Relaxed structures from a DFT study of the intrinsic stacking fault on (111) in a random zinc-blende Ga0.5Al0.5Sb alloy

They can include metastable forms and reference structures, such as a clean host or a free molecule. Learned potentials proposed many of the starting structures, and made any amorphous part.

The alloy (36 Al, 36 Ga and 72 Sb atoms), relaxed in r2SCAN:
144
Lattice="13.0602 -7.5403 0 0 15.0807 0 2.1767 1.2567 21.3611" pbc="T T T"
Ga 8.71 -2.507 0.435
Ga 13.054 -2.504 0.441
Ga 10.876 1.244 0.433
Al 2.181 1.26 0.426
Ga 6.535 1.252 0.42
Ga 4.362 5.026 0.436
Al 8.699 5.026 0.437
Al 13.061 5.03 0.43
Al 2.179 8.795 0.43
Ga 6.538 8.797 0.437
Al 10.879 8.804 0.435
Al 4.364 12.574 0.43
Sb 8.702 -2.519 3.096
Sb 13.053 -2.513 3.097
Sb 2.174 1.25 3.097
Sb 6.53 1.245 3.083
Sb 10.879 1.247 3.092
Sb 4.367 5.028 3.095
Sb 8.703 5.029 3.107
Sb 13.059 5.041 3.103
Sb 2.18 8.805 3.097
Sb 6.539 8.796 3.098
Sb 10.874 8.793 3.107
Sb 4.355 12.58 3.104
Al 13.055 -5.033 3.996
Ga 6.536 -1.255 3.988
Ga 10.874 -1.263 3.98
Al 4.357 2.507 3.989
Al 8.7 2.508 3.992
Al 13.056 2.516 3.988
Al 2.18 6.285 3.988
Ga 6.535 6.289 3.995
Ga 10.875 6.285 3.993
Al 4.361 10.06 3.996
Ga 8.703 10.054 3.991
Ga 2.176 13.829 3.998
Sb 13.07 -5.037 6.676
Sb 10.88 -1.266 6.656
Sb 6.543 -1.24 6.662
Sb 4.358 2.515 6.676
Sb 8.695 2.519 6.676
Sb 13.061 2.507 6.668
Sb 2.187 6.274 6.673
Sb 6.526 6.284 6.671
Sb 10.869 6.276 6.663
Sb 4.364 10.052 6.676
Sb 8.701 10.061 6.666
Sb 2.177 13.837 6.669
Ga 8.706 -2.507 7.556
Al 13.063 -2.521 7.57
Ga 2.188 1.263 7.573
Ga 6.527 1.264 7.57
Al 10.877 1.251 7.566
Ga 4.358 5.021 7.575
Ga 8.698 5.029 7.564
Al 13.055 5.027 7.563
Al 2.182 8.79 7.574
Ga 6.537 8.794 7.56
Al 10.882 8.791 7.566
Al 4.364 12.577 7.56
Sb 8.721 -2.504 10.232
Sb 10.891 1.246 10.249
Sb 2.176 1.269 10.244
Sb 6.52 1.271 10.238
Sb 4.338 5.026 10.246
Sb 8.72 5.033 10.237
Sb 13.055 5.015 10.249
Sb 6.532 8.797 10.231
Sb 4.355 12.573 10.242
Sb 13.054 -2.518 10.257
Sb 2.163 8.789 10.256
Sb 10.899 8.784 10.25
Ga 13.063 -5.028 11.139
Ga 10.889 -1.255 11.141
Al 6.535 -1.245 11.131
Ga 4.347 2.519 11.133
Al 8.711 2.515 11.133
Ga 13.052 2.506 11.147
Ga 2.162 6.278 11.142
Al 6.53 6.278 11.125
Ga 10.893 6.275 11.143
Al 4.35 10.053 11.129
Al 8.716 10.054 11.125
Al 2.172 13.83 11.136
Sb 13.059 -5.04 13.796
Sb 6.535 -1.239 13.805
Sb 10.874 -1.249 13.796
Sb 4.364 2.513 13.795
Sb 8.707 2.515 13.807
Sb 13.051 2.514 13.803
Sb 2.162 6.286 13.799
Sb 6.528 6.267 13.797
Sb 10.896 6.269 13.801
Sb 4.359 10.058 13.799
Sb 8.702 10.051 13.797
Sb 2.185 13.837 13.806
Al 10.88 -3.77 14.683
Ga 4.36 0.01 14.691
Ga 8.708 0.01 14.696
Ga 13.044 0.006 14.675
Al 2.176 3.763 14.684
Ga 6.535 3.759 14.691
Ga 10.878 3.761 14.691
Al 4.35 7.537 14.685
Al 8.709 7.527 14.685
Ga 13.065 7.533 14.684
Al 2.178 11.316 14.689
Al 6.533 11.324 14.696
Sb 13.045 0.007 17.337
Sb 6.532 3.762 17.349
Sb 13.064 7.544 17.345
Sb 10.868 -3.765 17.354
Sb 4.358 0.006 17.35
Sb 8.706 -0.003 17.355
Sb 2.172 3.763 17.357
Sb 10.878 3.763 17.351
Sb 4.35 7.538 17.355
Sb 8.706 7.52 17.354
Sb 2.187 11.317 17.358
Sb 6.533 11.319 17.367
Al 13.049 -2.508 18.242
Ga 2.179 1.252 18.23
Ga 6.537 1.255 18.231
Ga 10.875 1.255 18.236
Al 4.353 5.023 18.25
Ga 8.703 5.008 18.239
Al 13.062 5.026 18.242
Al 2.167 8.798 18.24
Al 6.535 8.793 18.248
Al 10.878 8.797 18.238
Ga 4.36 12.58 18.238
Ga 8.704 -2.506 18.25
Sb 8.722 -2.517 20.91
Sb 13.062 -2.498 20.914
Sb 2.175 1.262 20.89
Sb 6.542 1.264 20.89
Sb 10.883 1.255 20.899
Sb 4.353 5.044 20.922
Sb 8.699 5.017 20.902
Sb 13.057 5.016 20.915
Sb 2.168 8.794 20.91
Sb 6.544 8.792 20.917
Sb 10.88 8.799 20.906
Sb 4.36 12.572 20.898

The alloy (36 Al, 36 Ga and 72 Sb atoms), relaxed in r2SCAN:
144
Lattice="13.0602 -7.5403 0 0 15.0807 0 -2.1767 1.2567 21.3612" pbc="T T T"
Al 10.876 -6.277 0.432
Al 4.36 -2.506 0.426
Ga 8.707 -2.506 0.437
Ga 10.874 1.244 0.432
Al 2.177 1.259 0.428
Ga 6.531 1.252 0.422
Ga -0.009 5.036 0.441
Ga 4.357 5.027 0.434
Al 8.697 5.026 0.437
Al 2.176 8.795 0.432
Ga 6.534 8.798 0.437
Al -0.003 12.57 0.432
Sb 4.354 -2.502 3.1
Sb 8.705 -2.518 3.097
Sb 2.173 1.249 3.099
Sb 6.529 1.244 3.084
Sb 10.884 1.246 3.091
Sb -0.004 5.027 3.097
Sb 4.364 5.028 3.092
Sb 8.707 5.03 3.106
Sb 2.181 8.805 3.101
Sb 6.538 8.799 3.097
Sb 10.878 8.793 3.103
Sb 0 12.581 3.107
Ga 2.18 -1.253 4
Ga 6.531 -1.261 3.983
Ga 10.88 -1.263 3.982
Al -0.006 2.51 3.999
Al 4.354 2.508 3.989
Al 8.705 2.505 3.986
Al 2.179 6.287 3.993
Ga 6.533 6.289 3.984
Ga 10.88 6.29 3.997
Al -0.001 10.055 3.994
Al 4.358 10.062 4
Ga 8.71 10.05 3.985
Sb 6.527 -1.263 6.658
Sb 10.894 -1.267 6.659
Sb 2.188 -1.242 6.67
Sb 0.002 2.515 6.682
Sb 4.345 2.522 6.675
Sb 8.708 2.506 6.666
Sb 2.175 6.282 6.681
Sb 6.514 6.279 6.658
Sb 10.883 6.296 6.667
Sb 0.008 10.049 6.675
Sb 8.713 10.044 6.659
Sb 4.348 10.062 6.682
Ga 10.889 -6.276 7.567
Ga 4.355 -2.503 7.564
Al 8.711 -2.522 7.559
Al 10.888 1.246 7.57
Ga 2.176 1.266 7.569
Al 6.525 1.253 7.567
Ga 0.001 5.023 7.575
Ga 4.348 5.029 7.569
Al 8.699 5.027 7.56
Ga 2.18 8.793 7.57
Al 6.531 8.792 7.567
Al 0.007 12.575 7.561
Sb 10.88 -6.272 10.24
Sb 4.367 -2.5 10.238
Sb 6.537 1.247 10.249
Sb 2.167 1.272 10.237
Sb -0.017 5.026 10.246
Sb 4.369 5.033 10.24
Sb 8.7 5.014 10.247
Sb 2.177 8.798 10.237
Sb -0.001 12.571 10.243
Sb 8.702 -2.52 10.25
Sb 10.869 1.245 10.254
Sb 6.549 8.785 10.251
Ga 8.711 -5.027 11.14
Ga 6.539 -1.255 11.141
Ga 10.867 -1.264 11.143
Al 2.179 -1.245 11.131
Ga -0.009 2.518 11.131
Al 4.357 2.515 11.134
Ga 8.699 2.505 11.146
Al 2.176 6.278 11.125
Ga 6.542 6.277 11.144
Al 10.876 6.29 11.135
Al -0.006 10.052 11.131
Al 4.364 10.055 11.125
Sb 10.867 -1.255 13.8
Sb 2.182 -1.239 13.805
Sb 6.523 -1.249 13.796
Sb 0.01 2.513 13.794
Sb 4.353 2.515 13.807
Sb 8.698 2.514 13.802
Sb 2.174 6.266 13.797
Sb 6.543 6.27 13.801
Sb 10.891 6.297 13.805
Sb 8.706 10.041 13.796
Sb 0.004 10.057 13.8
Sb 4.349 10.051 13.797
Al 10.883 -3.777 14.685
Ga 0.007 0.01 14.691
Ga 4.356 0.009 14.695
Ga 8.692 0.006 14.676
Ga 2.182 3.759 14.69
Ga 6.525 3.762 14.691
Al 10.884 3.776 14.69
Al -0.003 7.537 14.685
Al 4.356 7.527 14.684
Ga 8.712 7.534 14.685
Al 2.18 11.324 14.696
Al 6.527 11.311 14.684
Sb 8.696 0.007 17.338
Sb 2.182 3.761 17.349
Sb 8.714 7.544 17.345
Sb 10.883 -3.778 17.358
Sb 0.009 0.006 17.35
Sb 4.357 -0.003 17.354
Sb 6.529 3.763 17.351
Sb 10.898 3.777 17.358
Sb 0.001 7.538 17.355
Sb 4.357 7.519 17.353
Sb 2.183 11.32 17.367
Sb 6.518 11.316 17.354
Al 8.699 -2.507 18.242
Ga 2.187 1.255 18.23
Ga 6.523 1.256 18.237
Al 10.878 1.257 18.24
Al 0.003 5.023 18.25
Ga 4.353 5.007 18.239
Al 8.712 5.026 18.243
Al 2.185 8.793 18.248
Al 6.527 8.797 18.238
Ga 10.889 8.791 18.23
Ga 0.009 12.58 18.238
Ga 4.353 -2.505 18.25
Sb 10.878 -6.28 20.89
Sb 4.365 -2.516 20.91
Sb 8.705 -2.497 20.914
Sb 2.184 1.265 20.89
Sb 6.525 1.255 20.9
Sb 10.872 1.254 20.911
Sb -0.005 5.043 20.922
Sb 4.342 5.017 20.902
Sb 8.7 5.016 20.915
Sb 2.186 8.793 20.917
Sb 6.521 8.799 20.906
Sb 0.001 12.571 20.898

The alloy (36 Al, 36 Ga and 72 Sb atoms), relaxed in r2SCAN:
144
Lattice="13.0602 -7.5403 0 0 15.0807 0 0 -2.5134 21.361" pbc="T T T"
Al 10.877 -6.28 0.434
Al 4.362 -2.509 0.428
Ga 8.708 -2.509 0.437
Ga 13.053 -2.508 0.44
Ga 6.533 1.249 0.42
Ga 10.875 1.242 0.433
Al 2.179 1.256 0.429
Ga 4.36 5.023 0.437
Al 8.698 5.023 0.439
Al 2.177 8.793 0.433
Ga 6.535 8.794 0.435
Al -0.001 12.568 0.429
Sb 10.876 -6.289 3.105
Sb 4.353 -2.5 3.102
Sb 8.701 -2.517 3.098
Sb 13.056 -2.513 3.096
Sb 2.175 1.248 3.1
Sb 6.529 1.245 3.083
Sb 10.882 1.25 3.091
Sb 4.367 5.027 3.096
Sb 8.705 5.03 3.109
Sb 2.181 8.808 3.101
Sb 6.537 8.798 3.094
Sb 0 12.581 3.103
Ga 8.704 -5.031 3.984
Al 13.056 -5.033 3.997
Ga 2.176 -1.254 4.001
Ga 6.529 -1.255 3.988
Ga 10.877 -1.261 3.974
Al 4.357 2.506 3.993
Al 8.701 2.504 3.989
Al 13.057 2.52 3.995
Al 2.181 6.287 3.988
Ga 6.534 6.292 3.992
Ga 10.881 6.285 3.995
Al 4.363 10.064 3.997
Sb 8.701 -5.035 6.657
Sb 2.179 -1.254 6.673
Sb 10.888 -1.261 6.65
Sb 6.521 -1.247 6.663
Sb 0.011 2.504 6.678
Sb 4.353 2.511 6.681
Sb 8.691 2.501 6.67
Sb 2.187 6.283 6.672
Sb 6.523 6.292 6.668
Sb 10.889 6.274 6.665
Sb -0.001 10.065 6.677
Sb 4.367 10.068 6.679
Al 10.884 -6.292 7.567
Ga 4.354 -2.5 7.562
Al 8.705 -2.515 7.553
Ga 2.182 1.25 7.577
Ga 6.521 1.255 7.573
Al 10.878 1.253 7.567
Al 0.005 5.022 7.568
Ga 4.358 5.025 7.563
Al 8.704 5.019 7.564
Al 2.186 8.805 7.569
Ga 6.532 8.802 7.566
Ga 0.007 12.578 7.568
Sb 4.345 -2.495 10.233
Sb 8.715 -2.523 10.241
Sb 2.161 1.254 10.247
Sb 6.544 1.26 10.243
Sb 4.354 5.028 10.233
Sb 8.723 5.014 10.249
Sb 13.058 5.041 10.24
Sb 2.177 8.801 10.248
Sb 6.544 8.807 10.238
Sb 10.876 -6.291 10.255
Sb 13.045 -2.522 10.253
Sb 10.879 1.241 10.252
Ga 8.713 -5.023 11.139
Ga 13.044 -5.033 11.139
Ga 2.17 -1.253 11.133
Al 6.536 -1.258 11.133
Ga 10.874 -1.267 11.148
Al 4.353 2.508 11.125
Ga 8.719 2.505 11.143
Al 13.054 2.521 11.136
Al 2.171 6.28 11.132
Al 6.539 6.283 11.126
Ga 10.886 6.281 11.14
Al 4.358 10.068 11.13
Sb 8.698 -5.017 13.795
Sb 13.044 -5.024 13.797
Sb 2.187 -1.258 13.795
Sb 6.531 -1.256 13.807
Sb 10.874 -1.257 13.804
Sb 4.351 2.497 13.797
Sb 8.719 2.5 13.801
Sb 2.181 6.286 13.8
Sb 6.525 6.28 13.798
Sb 10.882 6.27 13.796
Sb 0.008 10.067 13.806
Sb 4.359 10.072 13.804
Ga 6.532 -3.76 14.696
Ga 10.868 -3.765 14.676
Al -0.001 -0.006 14.683
Ga 4.359 -0.01 14.69
Ga 8.702 -0.008 14.691
Al 2.173 3.766 14.685
Al 6.532 3.756 14.686
Ga 10.888 3.764 14.685
Al 0 7.546 14.689
Al 8.703 7.542 14.682
Al 4.356 7.554 14.695
Ga 2.183 11.321 14.691
Sb 10.871 -3.76 17.338
Sb 4.357 -0.005 17.348
Sb 10.889 3.778 17.346
Sb 13.058 -7.544 17.356
Sb 6.531 -3.769 17.355
Sb 8.703 -0.004 17.351
Sb 2.175 3.771 17.356
Sb 6.531 3.753 17.355
Sb 8.693 7.549 17.353
Sb 0.012 7.55 17.358
Sb 4.358 7.552 17.366
Sb 2.184 11.32 17.35
Al 10.874 -6.276 18.242
Ga 4.362 -2.512 18.23
Ga 8.699 -2.513 18.236
Al 13.053 -2.51 18.24
Ga 6.528 1.239 18.239
Al 10.887 1.258 18.243
Al 4.359 5.025 18.248
Al 8.702 5.03 18.238
Ga 2.184 8.812 18.238
Ga 6.529 8.807 18.25
Ga 0.005 12.565 18.229
Al 2.178 1.255 18.25
Sb 10.883 -6.272 20.914
Sb 4.363 -2.509 20.889
Sb 8.705 -2.518 20.899
Sb 13.05 -2.52 20.911
Sb 6.521 1.243 20.902
Sb 10.878 1.243 20.914
Sb 2.174 1.269 20.922
Sb 4.364 5.018 20.917
Sb 8.701 5.025 20.905
Sb 13.057 5.028 20.89
Sb 2.181 8.797 20.897
Sb 6.544 8.791 20.909

The alloy (36 Al, 36 Ga and 72 Sb atoms), relaxed in r2SCAN:
144
Lattice="13.0602 -7.5403 0 0 15.0807 0 -2.1767 1.2567 21.3605" pbc="T T T"
Al 10.879 -6.277 0.439
Al 4.362 -2.51 0.433
Ga 8.709 -2.508 0.439
Ga 6.534 1.25 0.426
Ga 10.876 1.243 0.437
Al 2.181 1.258 0.43
Ga -0.005 5.034 0.445
Ga 4.361 5.024 0.436
Al 8.7 5.025 0.443
Al 2.179 8.792 0.437
Ga 6.537 8.794 0.44
Al 0.001 12.569 0.434
Sb 4.35 -2.503 3.108
Sb 8.699 -2.515 3.099
Sb 6.528 1.243 3.089
Sb 10.877 1.25 3.096
Sb 2.173 1.251 3.101
Sb -0.008 5.03 3.102
Sb 4.365 5.028 3.094
Sb 8.707 5.034 3.113
Sb 2.179 8.806 3.106
Sb 6.538 8.797 3.099
Sb 10.873 8.796 3.111
Sb -0.002 12.582 3.107
Ga 8.702 -5.024 3.985
Ga 2.175 -1.25 3.999
Ga 6.527 -1.26 3.987
Ga 10.873 -1.261 3.977
Al -0.005 2.51 3.994
Al 4.356 2.508 3.987
Al 8.698 2.51 3.988
Al 2.182 6.285 3.988
Ga 6.532 6.288 3.988
Ga 10.882 6.291 3.997
Al -0.005 10.058 3.989
Al 4.363 10.058 3.997
Sb 8.699 -5.018 6.645
Sb 6.521 -1.261 6.648
Sb 10.881 -1.257 6.641
Sb 6.525 6.276 6.648
Sb 2.18 -1.247 6.655
Sb 0.009 2.516 6.663
Sb 4.359 2.511 6.662
Sb 8.694 2.517 6.658
Sb 2.19 6.274 6.662
Sb 10.892 6.294 6.654
Sb 4.365 10.044 6.667
Sb -0.001 10.052 6.657
Ga 6.531 -3.766 7.547
Ga 0.009 0.009 7.542
Ga 4.356 0.001 7.542
Al 8.7 -0.002 7.55
Al 0.001 7.532 7.549
Al 8.701 7.547 7.543
Al 2.182 11.312 7.549
Al 10.882 -3.769 7.551
Ga 2.186 3.762 7.551
Ga 6.524 3.773 7.551
Al 10.878 3.774 7.552
Ga 4.363 7.528 7.551
Sb 6.545 -3.759 10.222
Sb 10.88 -3.769 10.24
Sb -0.001 0.01 10.217
Sb 4.372 -0.008 10.215
Sb 8.708 0.002 10.237
Sb 2.171 3.756 10.221
Sb 6.539 3.778 10.224
Sb 10.869 3.772 10.234
Sb -0.015 7.528 10.232
Sb 4.364 7.527 10.223
Sb 8.696 7.555 10.229
Sb 2.174 11.31 10.228
Ga 8.706 -5.021 11.127
Ga 6.54 -1.254 11.123
Ga 10.871 -1.261 11.136
Al 2.183 -1.247 11.12
Ga -0.002 2.513 11.122
Al 4.36 2.508 11.117
Ga 8.699 2.513 11.129
Al 2.174 6.27 11.116
Ga 6.54 6.282 11.126
Al 10.877 6.297 11.124
Al -0.009 10.049 11.123
Al 4.364 10.052 11.113
Sb 10.864 -1.252 13.804
Sb 2.18 -1.237 13.806
Sb 6.521 -1.246 13.794
Sb 0.013 2.511 13.797
Sb 4.356 2.512 13.806
Sb 8.695 2.516 13.801
Sb 2.175 6.261 13.8
Sb 6.545 6.27 13.799
Sb 10.892 6.3 13.807
Sb 4.35 10.048 13.797
Sb 8.701 10.042 13.796
Sb 0.001 10.056 13.803
Al 6.524 -3.768 14.687
Al 10.882 -3.777 14.684
Ga 0.006 0.011 14.7
Ga 4.355 0.009 14.702
Ga 8.688 0.009 14.683
Ga 2.184 3.755 14.698
Ga 6.524 3.763 14.696
Al 10.881 3.778 14.693
Al -0.004 7.535 14.689
Al 4.356 7.524 14.687
Ga 8.712 7.536 14.691
Al 2.179 11.323 14.695
Sb 8.694 0.009 17.343
Sb 6.515 -3.762 17.357
Sb 10.88 -3.777 17.357
Sb 0.007 0.007 17.358
Sb 4.355 -0.002 17.36
Sb 2.182 3.761 17.355
Sb 6.526 3.765 17.355
Sb 10.895 3.778 17.361
Sb -0.002 7.539 17.359
Sb 4.355 7.52 17.356
Sb 8.712 7.546 17.35
Sb 2.181 11.32 17.367
Ga 10.888 -6.287 18.234
Al 8.698 -2.507 18.245
Ga 2.186 1.255 18.236
Ga 6.522 1.257 18.24
Al 10.877 1.259 18.244
Ga 4.352 5.009 18.244
Al 8.71 5.027 18.247
Al 6.525 8.798 18.241
Ga 0.008 12.579 18.242
Ga 4.351 -2.506 18.254
Al 0.001 5.023 18.251
Al 2.183 8.794 18.25
Sb 10.882 -6.281 20.894
Sb 4.368 -2.519 20.913
Sb 8.709 -2.499 20.917
Sb 2.189 1.26 20.894
Sb 6.529 1.253 20.903
Sb 10.875 1.252 20.915
Sb -0.001 5.041 20.923
Sb 4.348 5.015 20.906
Sb 8.704 5.014 20.919
Sb 2.19 8.79 20.919
Sb 6.527 8.797 20.909
Sb 0.006 12.567 20.901

The alloy (36 Al, 36 Ga and 72 Sb atoms), relaxed in r2SCAN:
144
Lattice="13.0602 -7.5403 0 0 15.0807 0 0 -2.5134 21.3606" pbc="T T T"
Al 10.878 -6.275 0.438
Al 4.361 -2.507 0.433
Ga 8.707 -2.506 0.439
Ga 13.054 -2.505 0.446
Ga 10.875 1.245 0.436
Al 2.18 1.261 0.429
Ga 6.533 1.252 0.426
Ga 4.36 5.026 0.438
Al 8.699 5.028 0.444
Al 2.177 8.794 0.436
Ga 6.536 8.796 0.44
Al -0.001 12.571 0.433
Sb 10.876 -6.288 3.11
Sb 4.352 -2.506 3.108
Sb 8.7 -2.518 3.098
Sb 13.054 -2.516 3.103
Sb 2.175 1.247 3.1
Sb 6.53 1.24 3.089
Sb 10.88 1.246 3.095
Sb 4.368 5.025 3.095
Sb 8.709 5.031 3.114
Sb 2.181 8.801 3.105
Sb 6.54 8.792 3.099
Sb 0 12.578 3.106
Ga 8.704 -5.028 3.982
Al 13.057 -5.035 3.997
Ga 2.176 -1.253 3.997
Ga 6.529 -1.263 3.989
Ga 10.875 -1.263 3.975
Al 4.358 2.504 3.988
Al 8.701 2.507 3.988
Al 13.057 2.514 3.989
Al 2.183 6.281 3.988
Ga 6.534 6.285 3.991
Ga 10.884 6.288 3.996
Al 4.363 10.055 3.995
Sb 8.699 -5.019 6.643
Sb 10.881 -1.256 6.639
Sb 6.519 -1.259 6.65
Sb 2.177 -1.247 6.654
Sb 0.009 2.513 6.667
Sb 4.357 2.511 6.663
Sb 8.695 2.518 6.657
Sb 13.059 2.513 6.658
Sb 2.186 6.274 6.661
Sb 6.527 6.277 6.653
Sb 10.895 6.296 6.653
Sb 4.361 10.046 6.663
Ga 6.53 -3.77 7.54
Al 10.881 -3.767 7.548
Ga 4.349 -0.001 7.541
Al 8.703 0 7.549
Ga 6.524 3.769 7.55
Ga 4.359 7.532 7.544
Al 8.707 7.547 7.545
Ga 0.009 0.005 7.553
Ga 2.184 3.763 7.555
Al 10.878 3.778 7.551
Al 0 7.534 7.55
Al 2.18 11.315 7.552
Sb 6.548 -3.775 10.214
Sb 10.881 -3.764 10.236
Sb -0.001 -0.001 10.23
Sb 4.348 -0.016 10.215
Sb 8.717 0.005 10.234
Sb 13.043 0 10.233
Sb 2.166 3.76 10.224
Sb 6.54 3.761 10.222
Sb 10.873 3.784 10.235
Sb 4.354 7.539 10.215
Sb 8.721 7.554 10.231
Sb 2.174 11.323 10.232
Ga 8.715 -5.019 11.128
Ga 13.05 -5.03 11.119
Ga 2.176 -1.251 11.127
Al 6.536 -1.261 11.121
Ga 10.877 -1.259 11.139
Al 4.351 2.499 11.112
Ga 8.715 2.513 11.129
Al 13.053 2.523 11.13
Al 2.17 6.281 11.114
Al 6.539 6.284 11.116
Ga 10.885 6.29 11.127
Al 4.361 10.061 11.116
Sb 8.698 -5.015 13.797
Sb 13.042 -5.023 13.792
Sb 2.19 -1.257 13.8
Sb 6.53 -1.259 13.809
Sb 10.873 -1.255 13.808
Sb 4.351 2.49 13.796
Sb 8.721 2.501 13.801
Sb 2.179 6.286 13.797
Sb 6.525 6.277 13.799
Sb 10.881 6.272 13.796
Sb 0.007 10.068 13.811
Sb 4.359 10.069 13.804
Ga 6.531 -3.762 14.704
Ga 10.868 -3.764 14.682
Al -0.001 -0.005 14.685
Ga 4.36 -0.014 14.7
Ga 8.7 -0.007 14.696
Al 2.172 3.764 14.684
Al 6.531 3.753 14.688
Ga 10.888 3.766 14.692
Al 0.001 7.546 14.695
Al 8.702 7.543 14.686
Al 4.355 7.551 14.697
Ga 2.185 11.32 14.698
Sb 10.871 -3.763 17.343
Sb 13.057 -7.546 17.357
Sb 6.531 -3.773 17.361
Sb 4.358 -0.008 17.357
Sb 8.703 -0.006 17.355
Sb 6.531 3.75 17.357
Sb 2.175 3.768 17.355
Sb 10.889 3.776 17.351
Sb 0.013 7.547 17.363
Sb 4.357 7.549 17.368
Sb 8.692 7.547 17.356
Sb 2.184 11.317 17.356
Al 10.874 -6.278 18.245
Ga 4.362 -2.514 18.236
Ga 8.699 -2.513 18.24
Al 13.054 -2.513 18.244
Ga 6.529 1.239 18.245
Al 10.887 1.257 18.246
Al 4.359 5.023 18.25
Al 8.701 5.029 18.241
Ga 2.185 8.81 18.243
Ga 0.005 12.565 18.232
Al 2.177 1.254 18.251
Ga 6.528 8.804 18.254
Sb 10.883 -6.266 20.918
Sb 4.364 -2.506 20.894
Sb 8.704 -2.513 20.902
Sb 13.05 -2.516 20.915
Sb 6.523 1.248 20.907
Sb 10.878 1.247 20.918
Sb 2.174 1.275 20.923
Sb 4.364 5.023 20.919
Sb 8.702 5.031 20.908
Sb 13.057 5.033 20.893
Sb 2.181 8.801 20.902
Sb 6.543 8.794 20.914

The alloy (36 Al, 36 Ga and 72 Sb atoms), relaxed in r2SCAN:
144
Lattice="13.0602 -7.5403 0 0 15.0807 0 2.1767 1.2567 21.361" pbc="T T T"
Ga 8.705 -2.508 0.439
Ga 13.052 -2.506 0.445
Ga 10.873 1.243 0.436
Al 2.178 1.258 0.429
Ga 6.531 1.25 0.426
Ga 4.358 5.024 0.436
Al 8.697 5.025 0.443
Al 13.058 5.029 0.433
Al 2.177 8.792 0.436
Ga 6.535 8.794 0.439
Al 10.876 8.804 0.44
Al 4.359 12.571 0.432
Sb 8.703 -2.514 3.1
Sb 13.057 -2.511 3.101
Sb 2.177 1.249 3.1
Sb 6.534 1.244 3.089
Sb 10.881 1.25 3.095
Sb 4.369 5.028 3.093
Sb 8.71 5.035 3.113
Sb 13.062 5.042 3.106
Sb 2.183 8.804 3.105
Sb 6.542 8.797 3.098
Sb 10.878 8.797 3.112
Sb 4.353 12.578 3.107
Al 13.061 -5.03 3.997
Ga 6.53 -1.26 3.988
Ga 10.878 -1.26 3.975
Al 4.359 2.507 3.985
Al 8.703 2.511 3.989
Al 13.059 2.517 3.987
Al 2.185 6.284 3.988
Ga 6.534 6.289 3.99
Ga 10.885 6.291 3.994
Al 4.365 10.058 3.995
Ga 8.705 10.056 3.986
Ga 2.178 13.829 4.001
Sb 6.519 -1.258 6.648
Sb 10.885 -1.254 6.638
Sb 10.892 6.295 6.65
Sb 8.7 10.063 6.647
Sb 13.073 -5.025 6.667
Sb 4.353 2.51 6.659
Sb 8.695 2.52 6.659
Sb 13.057 2.512 6.656
Sb 2.185 6.27 6.663
Sb 6.522 6.277 6.651
Sb 4.358 10.043 6.664
Sb 2.177 13.833 6.658
Al 10.886 -3.765 7.548
Ga 4.351 0.004 7.542
Al 8.704 -0.002 7.545
Ga 6.517 3.769 7.545
Ga 4.354 7.528 7.549
Al 8.704 7.542 7.543
Ga 13.065 7.547 7.546
Ga 6.525 11.312 7.536
Al 13.064 -0.005 7.552
Ga 2.188 3.763 7.564
Al 10.883 3.778 7.552
Al 2.177 11.31 7.554
Sb 10.895 -3.757 10.233
Sb 4.354 0.008 10.215
Sb 8.726 -0.007 10.228
Sb 13.058 0.003 10.238
Sb 2.178 3.768 10.235
Sb 6.525 3.758 10.216
Sb 10.891 3.779 10.236
Sb 4.343 7.528 10.22
Sb 8.716 7.531 10.228
Sb 13.052 7.551 10.22
Sb 2.161 11.311 10.234
Sb 6.531 11.311 10.21
Ga 13.061 -5.025 11.119
Al 6.537 -1.251 11.119
Ga 10.895 -1.253 11.138
Ga 4.354 2.512 11.12
Al 8.711 2.511 11.125
Ga 13.053 2.512 11.137
Ga 2.168 6.28 11.123
Al 6.527 6.271 11.117
Ga 10.896 6.286 11.13
Al 4.348 10.05 11.111
Al 8.714 10.054 11.119
Al 2.173 13.836 11.122
Sb 13.057 -5.04 13.792
Sb 6.533 -1.241 13.805
Sb 10.876 -1.245 13.804
Sb 4.366 2.509 13.796
Sb 8.707 2.514 13.811
Sb 13.05 2.515 13.807
Sb 2.158 6.287 13.796
Sb 6.526 6.26 13.8
Sb 10.9 6.274 13.802
Sb 8.701 10.05 13.8
Sb 4.356 10.055 13.795
Sb 2.185 13.84 13.806
Al 10.88 -3.77 14.686
Ga 4.361 0.01 14.699
Ga 8.706 0.009 14.702
Ga 13.046 0.008 14.685
Al 2.176 3.763 14.682
Ga 6.535 3.756 14.7
Ga 10.878 3.765 14.696
Al 4.348 7.535 14.686
Al 8.708 7.524 14.687
Ga 13.067 7.537 14.692
Al 2.178 11.317 14.691
Al 6.53 11.322 14.697
Sb 13.048 0.009 17.345
Sb 10.87 -3.764 17.357
Sb 4.36 0.007 17.357
Sb 8.707 -0.003 17.36
Sb 2.173 3.765 17.356
Sb 6.534 3.761 17.357
Sb 10.881 3.765 17.356
Sb 4.351 7.539 17.357
Sb 8.709 7.519 17.356
Sb 13.066 7.547 17.351
Sb 2.19 11.319 17.36
Sb 6.534 11.319 17.368
Al 13.051 -2.508 18.246
Ga 2.181 1.254 18.234
Ga 6.538 1.255 18.237
Ga 10.874 1.256 18.24
Ga 8.705 5.008 18.244
Al 13.064 5.027 18.246
Al 2.17 8.799 18.245
Al 6.536 8.793 18.249
Al 10.878 8.798 18.242
Ga 4.361 12.579 18.242
Ga 8.704 -2.507 18.253
Al 4.353 5.024 18.251
Sb 8.718 -2.52 20.913
Sb 13.058 -2.499 20.919
Sb 2.171 1.26 20.894
Sb 6.538 1.261 20.895
Sb 10.879 1.253 20.903
Sb 4.348 5.041 20.923
Sb 8.697 5.014 20.906
Sb 13.053 5.014 20.918
Sb 2.165 8.792 20.916
Sb 6.54 8.789 20.918
Sb 10.877 8.797 20.91
Sb 4.355 12.567 20.901
